Relaxed crystal structures

LuRhSn (P-62m), relaxed in r2SCAN+rVV10:
{"group": "P-62m", "cell": {"a": 7.511, "c": 3.643}, "sites": [["Lu", "3g", 0.5988, 0, 0.5], ["Sn", "3f", 0.2674, 0, 0], ["Rh", "2c", "1/3", "2/3", 0], ["Rh", "1b", 0, 0, 0.5]]}

LuRhIr2B2 (Cmmm), relaxed in r2SCAN+rVV10:
{"group": "Cmmm", "cell": {"a": 5.399, "b": 9.291, "c": 3.101}, "sites": [["Lu", "2a", 0, 0, 0], ["Rh", "2c", 0.5, 0, 0.5], ["Ir", "4f", 0.25, 0.25, 0.5], ["B", "4i", 0, 0.3332, 0]]}

LuCoRh2B2 (Cmmm), relaxed in r2SCAN+rVV10:
{"group": "Cmmm", "cell": {"a": 5.31, "b": 8.822, "c": 3.05}, "sites": [["Lu", "2a", 0, 0, 0], ["Co", "2c", 0.5, 0, 0.5], ["Rh", "4f", 0.25, 0.25, 0.5], ["B", "4i", 0, 0.3501, 0]]}

LuRh3B2 (P6/mmm), relaxed in PBE:
{"group": "P6/mmm", "cell": {"a": 5.381, "c": 3.129}, "sites": [["Lu", "1a", 0, 0, 0], ["Rh", "3g", 0.5, 0, 0.5], ["B", "2c", "1/3", "2/3", 0]]}

Lu2RhCl2 (P-3m1), relaxed in r2SCAN+rVV10:
{"group": "P-3m1", "cell": {"a": 3.706, "c": 9.76}, "sites": [["Rh", "1a", 0, 0, 0], ["Lu", "2d", "1/3", "2/3", 0.1702], ["Cl", "2d", "2/3", "1/3", 0.3473]]}

LuRhC2 (Amm2), relaxed in r2SCAN+rVV10:
{"group": "Amm2", "cell": {"a": 3.364, "b": 4.626, "c": 6.45}, "sites": [["Lu", "2a", 0, 0, 0], ["Rh", "2b", 0.5, 0, 0.6226], ["C", "4e", 0.5, 0.1452, 0.3105]]}
